Relaxed surfaces of Mg3Hg2Se5 (I-4m2)

Miller indices refer to the conventional cell with roughly a = 4.3 Å, c = 30.5 Å. A slab's termination, or an adsorbate's site, needn't be the most stable one. Unless it was free, the lattice is the bulk crystal's, which may come from another functional.

A (001) slab (4 Hg, 6 Mg and 10 Se atoms), relaxed in r2SCAN+rVV10 with the first 10 atoms held:
20
Lattice="6.0302 0 0 0 6.0302 0 0 0 29.2745" pbc="T T F"
Se 4.523 1.508 11.906
Se 1.508 4.523 11.906
Mg 0 0 13.328
Mg 3.015 3.015 13.328
Se 1.508 1.508 14.771
Se 4.523 4.523 14.771
Mg 3.015 0 16.216
Mg 0 3.015 16.216
Se 4.523 1.508 17.66
Se 1.508 4.523 17.66
Hg 0 0 8.489
Se 1.727 1.727 8.658
Se 4.303 4.303 8.658
Hg 3.015 0 10.295
Hg 0 3.015 10.296
Mg 0 0 19.122
Mg 3.015 3.015 19.122
Se 1.723 1.292 20.604
Se 4.307 4.738 20.604
Hg 0 3.015 20.804

A (1 1 10) slab (10 Hg, 15 Mg and 25 Se atoms), relaxed in r2SCAN+rVV10:
50
Lattice="6.0302 0 0 0 21.2345 0 0 0 23.0652" pbc="T T F"
Se 4.607 14.716 6.937
Se 4.521 19.036 6.95
Se 4.399 2.163 7.168
Se 4.498 10.488 7.245
Se 4.49 6.286 7.272
Mg 5.723 12.601 7.735
Hg 5.776 16.908 7.739
Mg 5.734 4.192 7.775
Mg 5.723 8.388 7.786
Hg 5.652 21.227 7.763
Hg 3.239 14.727 9.159
Hg 3.251 19.074 9.242
Se 1.644 12.566 9.321
Mg 3.091 2.067 9.36
Mg 3.1 6.253 9.403
Mg 3.091 10.446 9.366
Se 1.689 16.892 9.443
Se 1.582 4.157 9.461
Se 1.594 8.347 9.455
Se 1.607 21.203 9.467
Se 4.574 2.009 11.505
Mg 0.056 4.11 11.533
Mg 0.088 8.3 11.541
Se 4.592 10.375 11.489
Hg 0.092 12.588 11.49
Se 4.555 14.727 11.533
Mg 0.088 21.155 11.525
Se 4.574 6.211 11.56
Hg 0.092 16.867 11.575
Se 4.592 19.08 11.576
Se 1.582 4.063 13.604
Se 1.607 8.252 13.598
Se 1.689 12.563 13.622
Se 1.594 21.107 13.61
Mg 3.1 1.968 13.662
Mg 3.091 6.153 13.705
Se 1.644 16.889 13.744
Mg 3.091 19.009 13.7
Hg 3.251 10.381 13.823
Hg 3.239 14.728 13.907
Mg 5.734 4.028 15.291
Hg 5.652 8.227 15.302
Hg 5.776 12.547 15.327
Mg 5.723 16.854 15.33
Mg 5.723 21.067 15.28
Se 4.49 1.934 15.793
Se 4.498 18.967 15.82
Se 4.399 6.057 15.897
Se 4.521 10.418 16.115
Se 4.607 14.739 16.128

A (001) slab (2 Hg, 3 Mg and 5 Se atoms), relaxed in r2SCAN+rVV10 with the first 4 atoms held:
10
Lattice="4.264 0 0 0 4.264 0 0 0 27.6962" pbc="T T F"
Mg 0 0 11.75
Se 0 2.132 13.193
Mg 2.132 2.132 14.637
Se 2.132 0 16.082
Se 0 2.132 7.198
Hg 2.132 2.132 8.669
Se 2.132 0 10.35
Mg 0 0 17.5
Se 0 2.132 18.975
Hg 2.132 2.132 20.633

A (100) slab (10 Hg, 15 Mg and 25 Se atoms), relaxed in r2SCAN+rVV10:
50
Lattice="4.264 0 0 0 29.909 0 0 0 22.8479" pbc="T T F"
Se 2.132 19.239 6.844
Se 2.132 7.523 6.889
Se 2.132 25.616 7.042
Se 2.132 1.431 7.091
Se 2.132 13.561 7.083
Mg 0 0.249 7.613
Mg 0 12.374 7.594
Mg 0 18.132 7.564
Hg 0 6.265 7.662
Hg 0 24.329 7.732
Hg 2.132 8.895 9.127
Hg 2.132 20.625 9.065
Mg 2.132 2.815 9.22
Se 0 4.257 9.299
Se 0 10.512 9.304
Mg 2.132 14.884 9.261
Se 0 16.336 9.334
Se 0 22.238 9.273
Mg 2.132 26.874 9.269
Se 0 28.326 9.355
Se 2.132 1.42 11.424
Hg 0 5.889 11.424
Se 2.132 7.471 11.424
Mg 0 11.953 11.424
Se 2.132 13.433 11.424
Mg 0 17.826 11.424
Se 2.132 19.259 11.424
Hg 0 23.8 11.424
Se 2.132 25.429 11.424
Mg 0 29.845 11.424
Se 0 4.257 13.548
Se 0 10.512 13.544
Se 0 16.336 13.514
Se 0 28.326 13.493
Mg 2.132 2.815 13.628
Mg 2.132 14.884 13.587
Se 0 22.238 13.575
Mg 2.132 26.874 13.579
Hg 2.132 8.895 13.721
Hg 2.132 20.625 13.783
Hg 0 24.329 15.116
Mg 0 0.249 15.235
Hg 0 6.265 15.186
Mg 0 12.374 15.254
Mg 0 18.132 15.284
Se 2.132 1.431 15.757
Se 2.132 13.561 15.765
Se 2.132 25.616 15.806
Se 2.132 7.523 15.959
Se 2.132 19.239 16.004

A (101) slab (6 Hg, 9 Mg and 15 Se atoms), relaxed in r2SCAN+rVV10 with the first 10 atoms held:
30
Lattice="4.264 0 0 -2.132 15.1057 0 0 0 26.3139" pbc="T T F"
Hg 2.132 8.062 11.381
Se 0 9.636 11.606
Mg 2.132 13.902 12.214
Se 2.132 0.226 12.418
Hg 0 4.636 13.046
Se 2.132 6.199 13.269
Mg 0 10.743 13.917
Se 2.132 12.171 14.121
Mg 2.132 1.354 14.732
Se 0 2.761 14.933
Se 0 10.472 7.252
Hg 2.132 9.155 7.727
Se 2.132 0.878 8.028
Mg 2.132 14.758 8.399
Se 2.132 6.806 8.878
Hg 0 5.395 9.401
Mg 0 11.347 9.692
Se 2.132 12.742 9.91
Mg 2.132 1.826 10.392
Se 0 3.237 10.693
Se 0 8.891 15.667
Hg 2.132 7.243 15.884
Mg 2.132 13.257 16.512
Se 0 14.692 16.572
Hg 0 4.054 17.467
Mg 0 10.438 17.673
Se 2.132 5.579 17.779
Se 2.132 11.536 18.367
Mg 2.132 1.224 18.52
Se 0 2.174 19.357
